Relaxed structures from a DFT study of interstitial La at the 30° Shockley partial in Si (Fd-3m)

They can include metastable forms and reference structures, such as a clean host or a free molecule. Learned potentials proposed many of the starting structures, and made any amorphous part.

The defect in the perfect supercell (LaSi576, charge +2, net moment 1 μB), relaxed in r2SCAN:
577
Lattice="20.0042 -18.8602 0 20.0042 18.8602 0 0 0 15.3993" pbc="T T T"
Si 19.999 -16.503 -0.001
Si 22.221 -15.721 0
Si 15.554 -13.36 -0.001
Si 22.212 -13.363 -0.001
Si 17.775 -12.574 -0.001
Si 24.436 -12.576 0
Si 11.112 -10.218 -0.001
Si 17.77 -10.218 0
Si 24.377 -10.216 0
Si 13.333 -9.434 -0.001
Si 19.989 -9.427 0
Si 26.546 -9.347 0
Si 13.335 -7.079 -0.001
Si 19.994 -7.071 0
Si 26.65 -7.006 -0.001
Si 8.891 -6.294 -0.001
Si 15.556 -6.292 0
Si 22.213 -6.277 0
Si 28.894 -6.266 -0.001
Si 8.892 -3.938 0
Si 15.56 -3.936 0
Si 22.221 -3.92 -0.001
Si 28.892 -3.909 -0.001
Si 35.577 -3.904 -0.001
Si 4.439 -3.164 0
Si 11.116 -3.16 0
Si 17.78 -3.145 0
Si 24.441 -3.129 -0.001
Si 31.12 -3.132 -0.001
Si 4.427 -0.813 -0.001
Si 11.122 -0.805 -0.001
Si 17.784 -0.789 -0.001
Si 24.447 -0.773 -0.001
Si 31.118 -0.775 -0.001
Si 37.789 -0.777 -0.001
Si 0.003 0.001 -0.001
Si 6.65 -0.049 -0.001
Si 13.344 -0.018 0
Si 20.005 0.001 -0.001
Si 26.67 0.01 0
Si 33.342 0.006 0
Si 6.618 2.3 0
Si 13.353 2.338 0
Si 20.009 2.358 -0.001
Si 26.672 2.365 0
Si 33.339 2.361 -0.001
Si 8.892 2.897 -0.001
Si 15.571 3.133 -0.001
Si 22.229 3.147 0
Si 28.895 3.147 0
Si 35.562 3.144 -0.001
Si 8.946 5.185 0
Si 15.58 5.49 0
Si 22.233 5.503 0
Si 28.895 5.503 -0.001
Si 11.281 6.114 0
Si 17.798 6.284 0
Si 24.454 6.289 0
Si 31.117 6.286 -0.001
La 8.935 7.855 0
Si 17.798 8.641 -0.001
Si 24.454 8.645 -0.001
Si 11.39 8.741 -0.001
Si 20.017 9.43 -0.001
Si 26.675 9.428 -0.001
Si 13.55 9.505 0
Si 13.365 11.85 -0.001
Si 20.007 11.786 -0.001
Si 26.673 11.784 -0.001
Si 15.592 12.605 -0.001
Si 22.229 12.567 -0.001
Si 22.221 14.921 -0.001
Si 17.795 15.728 -0.001
Si 18.89 -15.717 1.925
Si 18.883 -13.361 1.924
Si 25.494 -13.395 1.943
Si 14.444 -12.575 1.924
Si 21.104 -12.574 1.926
Si 14.442 -10.219 1.924
Si 21.088 -10.217 1.929
Si 16.662 -9.432 1.924
Si 23.301 -9.414 1.937
Si 10.002 -7.078 1.924
Si 16.666 -7.076 1.924
Si 23.32 -7.058 1.927
Si 12.225 -6.296 1.924
Si 18.885 -6.285 1.925
Si 25.535 -6.255 1.937
Si 32.255 -6.254 1.935
Si 5.555 -3.938 1.926
Si 12.228 -3.941 1.925
Si 18.89 -3.929 1.924
Si 25.553 -3.901 1.929
Si 32.239 -3.9 1.927
Si 7.779 -3.159 1.926
Si 14.449 -3.154 1.924
Si 21.11 -3.138 1.925
Si 27.78 -3.127 1.926
Si 34.464 -3.127 1.927
Si 1.105 -0.792 1.926
Si 7.778 -0.804 1.929
Si 14.455 -0.798 1.926
Si 21.115 -0.781 1.924
Si 27.782 -0.771 1.924
Si 34.455 -0.773 1.925
Si 10.013 -0.051 1.94
Si 3.328 -0.016 1.926
Si 16.674 -0.006 1.925
Si 23.335 0.008 1.924
Si 30.007 0.008 1.925
Si 36.678 0.005 1.925
Si 3.315 2.34 1.926
Si 16.679 2.351 1.926
Si 23.339 2.364 1.924
Si 30.006 2.364 1.924
Si 36.672 2.36 1.925
Si 5.541 3.108 1.936
Si 12.251 3.096 1.941
Si 18.899 3.142 1.925
Si 25.561 3.149 1.924
Si 32.229 3.146 1.924
Si 18.904 5.499 1.926
Si 25.563 5.504 1.924
Si 32.227 5.502 1.924
Si 14.492 6.277 1.936
Si 21.124 6.289 1.924
Si 27.785 6.288 1.924
Si 21.125 8.644 1.925
Si 27.785 8.643 1.924
Si 16.715 9.435 1.938
Si 23.345 9.43 1.924
Si 30.006 9.427 1.924
Si 16.681 11.794 1.929
Si 23.34 11.785 1.925
Si 18.903 12.576 1.926
Si 25.563 12.567 1.925
Si 18.895 14.933 1.926
Si 21.117 15.712 1.926
Si 30.014 -6.978 1.951
Si 10.033 2.298 1.967
Si 12.29 5.445 1.98
Si 7.704 6.195 2.028
Si 14.505 8.635 1.964
Si 30.06 -9.297 2.086
Si 27.674 -10.092 2.173
Si 15.553 -13.361 3.849
Si 17.774 -12.575 3.849
Si 11.111 -10.218 3.848
Si 13.332 -9.434 3.848
Si 13.335 -7.079 3.849
Si 8.891 -6.295 3.85
Si 15.555 -6.291 3.849
Si 15.56 -3.935 3.85
Si 17.779 -3.145 3.849
Si 17.784 -0.788 3.85
Si 20.004 0.002 3.849
Si 26.67 0.01 3.85
Si 20.009 2.358 3.85
Si 26.672 2.366 3.849
Si 33.339 2.362 3.85
Si 22.229 3.149 3.848
Si 28.895 3.147 3.849
Si 35.561 3.144 3.85
Si 22.232 5.504 3.85
Si 28.895 5.503 3.849
Si 24.453 6.289 3.849
Si 31.117 6.286 3.849
Si 24.454 8.645 3.849
Si 26.676 9.428 3.849
Si 26.673 11.783 3.85
Si 19.996 -16.506 3.851
Si 22.218 -15.723 3.853
Si 22.2 -13.365 3.856
Si 24.418 -12.579 3.874
Si 17.767 -10.219 3.85
Si 24.378 -10.221 3.872
Si 19.985 -9.427 3.854
Si 19.993 -7.07 3.851
Si 26.655 -7.001 3.872
Si 22.212 -6.276 3.854
Si 28.887 -6.241 3.877
Si 8.892 -3.94 3.852
Si 22.221 -3.92 3.85
Si 28.888 -3.89 3.861
Si 35.568 -3.921 3.852
Si 4.447 -3.151 3.851
Si 11.118 -3.168 3.855
Si 24.439 -3.125 3.853
Si 31.119 -3.128 3.854
Si 4.442 -0.795 3.851
Si 11.126 -0.817 3.864
Si 24.447 -0.771 3.85
Si 31.118 -0.773 3.851
Si 37.784 -0.784 3.85
Si 6.666 -0.018 3.853
Si 13.347 -0.027 3.858
Si 33.342 0.007 3.851
Si 6.663 2.339 3.859
Si 13.357 2.325 3.868
Si 8.89 3.105 3.865
Si 15.572 3.133 3.854
Si 8.906 5.463 3.899
Si 15.588 5.491 3.864
Si 11.123 6.281 3.854
Si 17.804 6.285 3.856
Si 11.158 8.643 3.914
Si 17.811 8.642 3.862
Si 13.372 9.443 3.867
Si 20.026 9.433 3.854
Si 13.349 11.8 3.858
Si 20.012 11.789 3.851
Si 15.572 12.582 3.853
Si 22.233 12.573 3.85
Si 22.228 14.929 3.851
Si 17.786 15.72 3.851
Si 20.003 18.857 3.851
Si 26.555 -9.346 4.025
Si 18.887 -15.72 5.775
Si 18.877 -13.363 5.777
Si 25.55 -13.37 5.782
Si 14.443 -12.575 5.773
Si 21.096 -12.574 5.781
Si 14.438 -10.22 5.772
Si 21.08 -10.217 5.784
Si 27.796 -10.222 5.814
Si 10.003 -9.434 5.774
Si 16.657 -9.432 5.772
Si 23.293 -9.421 5.796
Si 30.011 -9.415 5.797
Si 10.003 -7.079 5.774
Si 16.664 -7.077 5.773
Si 23.323 -7.061 5.778
Si 30.012 -7.057 5.781
Si 12.226 -6.299 5.776
Si 18.883 -6.284 5.774
Si 32.235 -6.275 5.779
Si 25.536 -6.246 5.796
Si 5.558 -3.935 5.775
Si 12.23 -3.946 5.778
Si 18.889 -3.928 5.773
Si 25.55 -3.894 5.783
Si 32.231 -3.918 5.776
Si 7.781 -3.154 5.776
Si 14.451 -3.157 5.777
Si 21.108 -3.136 5.774
Si 27.775 -3.116 5.784
Si 34.455 -3.137 5.775
Si 1.109 -0.788 5.775
Si 7.782 -0.798 5.777
Si 14.457 -0.802 5.781
Si 21.115 -0.78 5.773
Si 27.78 -0.764 5.778
Si 34.451 -0.781 5.775
Si 3.332 -0.006 5.775
Si 10.007 -0.022 5.779
Si 16.675 -0.006 5.776
Si 23.334 0.013 5.772
Si 30.006 0.01 5.776
Si 36.674 0.001 5.775
Si 10.014 2.335 5.785
Si 3.327 2.351 5.776
Si 16.681 2.351 5.778
Si 23.339 2.367 5.773
Si 30.005 2.365 5.775
Si 36.669 2.357 5.775
Si 5.55 3.133 5.779
Si 12.233 3.132 5.776
Si 18.901 3.142 5.776
Si 32.228 3.146 5.774
Si 25.561 3.151 5.773
Si 12.237 5.491 5.778
Si 18.908 5.498 5.78
Si 25.564 5.506 5.773
Si 32.225 5.502 5.774
Si 7.766 6.279 5.793
Si 14.459 6.285 5.776
Si 21.127 6.289 5.777
Si 27.786 6.288 5.774
Si 14.474 8.643 5.786
Si 21.131 8.645 5.777
Si 27.786 8.643 5.774
Si 16.692 9.434 5.779
Si 23.35 9.431 5.776
Si 16.68 11.791 5.777
Si 23.343 11.787 5.775
Si 18.902 12.576 5.775
Si 25.565 12.57 5.775
Si 18.896 14.933 5.775
Si 21.118 15.715 5.775
Si 19.998 -16.506 7.699
Si 22.22 -15.721 7.699
Si 15.548 -13.362 7.699
Si 22.212 -13.364 7.699
Si 17.767 -12.575 7.699
Si 24.434 -12.576 7.699
Si 11.111 -10.218 7.699
Si 17.756 -10.219 7.699
Si 24.433 -10.218 7.699
Si 13.332 -9.437 7.699
Si 19.97 -9.425 7.699
Si 26.654 -9.417 7.7
Si 13.336 -7.083 7.699
Si 19.99 -7.069 7.699
Si 26.67 -7.055 7.699
Si 8.893 -6.294 7.699
Si 15.556 -6.295 7.699
Si 22.209 -6.275 7.699
Si 28.892 -6.269 7.699
Si 8.894 -3.938 7.699
Si 15.562 -3.941 7.699
Si 22.217 -3.918 7.699
Si 28.893 -3.911 7.699
Si 35.566 -3.925 7.699
Si 11.117 -3.159 7.699
Si 4.447 -3.148 7.699
Si 17.78 -3.146 7.699
Si 24.432 -3.113 7.699
Si 31.118 -3.133 7.699
Si 4.445 -0.792 7.699
Si 11.122 -0.804 7.699
Si 17.787 -0.79 7.699
Si 24.443 -0.761 7.699
Si 31.117 -0.776 7.699
Si 37.785 -0.785 7.699
Si -0.001 -0.002 7.699
Si 6.668 -0.01 7.699
Si 13.341 -0.011 7.699
Si 20.006 0.001 7.699
Si 26.666 0.02 7.699
Si 33.34 0.004 7.699
Si 6.668 2.347 7.699
Si 13.346 2.348 7.699
Si 20.011 2.357 7.699
Si 26.671 2.373 7.699
Si 33.337 2.36 7.699
Si 8.892 3.13 7.699
Si 15.567 3.138 7.699
Si 22.231 3.148 7.699
Si 28.895 3.149 7.699
Si 35.559 3.143 7.699
Si 8.9 5.489 7.699
Si 15.57 5.496 7.699
Si 22.237 5.504 7.699
Si 28.895 5.504 7.699
Si 11.12 6.284 7.699
Si 17.792 6.286 7.699
Si 24.457 6.289 7.699
Si 31.117 6.287 7.699
Si 11.128 8.642 7.699
Si 17.802 8.643 7.699
Si 24.459 8.645 7.699
Si 13.349 9.436 7.699
Si 20.02 9.432 7.699
Si 26.679 9.429 7.699
Si 13.345 11.793 7.699
Si 20.012 11.789 7.699
Si 26.675 11.784 7.699
Si 15.567 12.579 7.699
Si 22.233 12.573 7.699
Si 22.229 14.93 7.699
Si 17.785 15.719 7.699
Si 18.887 -15.72 9.623
Si 18.877 -13.363 9.622
Si 25.55 -13.37 9.616
Si 14.443 -12.575 9.625
Si 21.096 -12.574 9.618
Si 14.438 -10.22 9.626
Si 21.08 -10.218 9.615
Si 27.796 -10.222 9.585
Si 10.003 -9.434 9.624
Si 16.656 -9.432 9.626
Si 23.293 -9.42 9.602
Si 30.011 -9.415 9.601
Si 10.003 -7.079 9.624
Si 16.664 -7.077 9.625
Si 23.323 -7.061 9.62
Si 30.012 -7.057 9.617
Si 12.226 -6.299 9.623
Si 18.883 -6.284 9.625
Si 32.235 -6.275 9.619
Si 25.537 -6.246 9.602
Si 5.558 -3.935 9.623
Si 12.23 -3.946 9.62
Si 18.889 -3.928 9.625
Si 25.55 -3.894 9.615
Si 32.231 -3.918 9.622
Si 7.781 -3.154 9.623
Si 14.451 -3.157 9.621
Si 21.108 -3.136 9.624
Si 27.775 -3.116 9.614
Si 34.455 -3.137 9.623
Si 1.109 -0.788 9.623
Si 7.782 -0.798 9.621
Si 14.457 -0.803 9.617
Si 21.115 -0.78 9.625
Si 27.78 -0.764 9.62
Si 34.451 -0.781 9.623
Si 3.332 -0.006 9.623
Si 10.007 -0.022 9.62
Si 16.675 -0.006 9.622
Si 23.334 0.013 9.626
Si 30.006 0.01 9.623
Si 36.674 0.001 9.623
Si 10.014 2.335 9.614
Si 3.327 2.351 9.622
Si 16.681 2.351 9.62
Si 23.339 2.368 9.626
Si 30.006 2.365 9.624
Si 36.669 2.357 9.623
Si 5.55 3.133 9.62
Si 12.233 3.132 9.622
Si 18.901 3.142 9.622
Si 32.228 3.146 9.624
Si 25.561 3.151 9.626
Si 12.237 5.491 9.62
Si 18.908 5.498 9.619
Si 25.564 5.506 9.626
Si 32.226 5.502 9.624
Si 7.766 6.279 9.605
Si 14.459 6.285 9.623
Si 21.127 6.289 9.622
Si 27.786 6.288 9.625
Si 14.474 8.643 9.613
Si 21.131 8.645 9.621
Si 27.786 8.643 9.625
Si 16.692 9.434 9.619
Si 23.35 9.431 9.623
Si 16.68 11.791 9.621
Si 23.343 11.787 9.623
Si 18.902 12.576 9.623
Si 25.565 12.57 9.624
Si 18.896 14.933 9.623
Si 21.118 15.715 9.623
Si 26.555 -9.346 11.374
Si 19.996 -16.506 11.547
Si 22.218 -15.723 11.545
Si 15.553 -13.361 11.549
Si 22.2 -13.365 11.542
Si 17.774 -12.575 11.549
Si 24.418 -12.579 11.524
Si 17.767 -10.219 11.548
Si 24.378 -10.221 11.527
Si 19.985 -9.427 11.545
Si 13.335 -7.079 11.549
Si 19.993 -7.07 11.548
Si 26.655 -7.001 11.526
Si 8.892 -6.295 11.548
Si 15.555 -6.291 11.55
Si 22.212 -6.276 11.545
Si 28.887 -6.241 11.521
Si 8.892 -3.94 11.547
Si 15.56 -3.935 11.549
Si 22.221 -3.92 11.548
Si 28.888 -3.89 11.537
Si 35.568 -3.921 11.547
Si 4.447 -3.151 11.548
Si 11.118 -3.168 11.544
Si 17.779 -3.145 11.549
Si 24.439 -3.125 11.545
Si 31.12 -3.128 11.544
Si 4.442 -0.795 11.547
Si 11.126 -0.817 11.534
Si 17.784 -0.788 11.549
Si 24.447 -0.77 11.548
Si 31.118 -0.773 11.547
Si 37.784 -0.784 11.548
Si 6.666 -0.018 11.545
Si 13.347 -0.027 11.54
Si 20.004 0.002 11.549
Si 26.67 0.01 11.549
Si 33.342 0.007 11.548
Si 6.663 2.339 11.54
Si 13.357 2.325 11.531
Si 20.009 2.358 11.549
Si 26.672 2.366 11.55
Si 33.339 2.362 11.549
Si 8.891 3.105 11.534
Si 15.572 3.133 11.545
Si 28.895 3.147 11.549
Si 35.561 3.144 11.549
Si 8.906 5.463 11.5
Si 15.588 5.491 11.534
Si 22.232 5.504 11.549
Si 28.895 5.503 11.55
Si 11.123 6.282 11.545
Si 17.804 6.285 11.543
Si 24.453 6.289 11.55
Si 31.117 6.286 11.55
Si 11.158 8.643 11.485
Si 17.811 8.642 11.536
Si 24.454 8.645 11.549
Si 13.372 9.443 11.532
Si 20.026 9.433 11.544
Si 26.676 9.428 11.549
Si 13.349 11.801 11.54
Si 20.012 11.789 11.547
Si 26.673 11.783 11.548
Si 15.572 12.582 11.545
Si 22.233 12.573 11.548
Si 22.228 14.929 11.548
Si 17.786 15.72 11.547
Si 20.003 18.857 11.547
Si 11.111 -10.218 11.55
Si 13.332 -9.435 11.55
Si 22.229 3.149 11.55
Si 27.675 -10.091 13.226
Si 30.06 -9.296 13.313
Si 30.014 -6.978 13.447
Si 10.033 2.299 13.432
Si 12.29 5.445 13.418
Si 7.705 6.194 13.371
Si 14.505 8.635 13.434
Si 18.89 -15.717 13.473
Si 18.883 -13.361 13.474
Si 25.495 -13.395 13.455
Si 14.444 -12.575 13.474
Si 21.104 -12.574 13.473
Si 14.442 -10.219 13.474
Si 21.088 -10.217 13.469
Si 16.662 -9.432 13.474
Si 23.301 -9.414 13.461
Si 10.002 -7.078 13.474
Si 16.666 -7.076 13.474
Si 23.32 -7.058 13.471
Si 12.225 -6.296 13.474
Si 18.885 -6.285 13.474
Si 25.535 -6.255 13.461
Si 32.255 -6.253 13.463
Si 5.555 -3.938 13.473
Si 12.228 -3.941 13.473
Si 18.89 -3.929 13.474
Si 25.553 -3.901 13.469
Si 32.239 -3.9 13.471
Si 7.779 -3.159 13.472
Si 14.449 -3.154 13.474
Si 21.11 -3.138 13.473
Si 27.78 -3.127 13.472
Si 34.464 -3.127 13.472
Si 1.105 -0.792 13.472
Si 7.778 -0.804 13.469
Si 14.455 -0.798 13.472
Si 21.115 -0.781 13.474
Si 27.782 -0.771 13.474
Si 34.455 -0.773 13.473
Si 10.013 -0.051 13.459
Si 3.328 -0.016 13.472
Si 16.674 -0.006 13.473
Si 23.335 0.008 13.474
Si 30.007 0.008 13.473
Si 36.678 0.005 13.473
Si 3.315 2.34 13.472
Si 16.679 2.351 13.472
Si 23.339 2.364 13.474
Si 30.006 2.364 13.474
Si 36.672 2.36 13.473
Si 5.541 3.108 13.463
Si 12.252 3.096 13.457
Si 18.899 3.142 13.474
Si 25.561 3.149 13.474
Si 32.229 3.146 13.474
Si 18.904 5.499 13.472
Si 25.563 5.504 13.474
Si 32.227 5.502 13.474
Si 14.492 6.278 13.462
Si 21.124 6.289 13.474
Si 27.785 6.287 13.474
Si 21.125 8.644 13.473
Si 27.785 8.643 13.474
Si 16.715 9.435 13.46
Si 23.345 9.43 13.474
Si 30.006 9.427 13.475
Si 16.682 11.794 13.47
Si 23.34 11.785 13.473
Si 18.903 12.576 13.472
Si 25.563 12.567 13.473
Si 18.895 14.933 13.472
Si 21.117 15.712 13.473
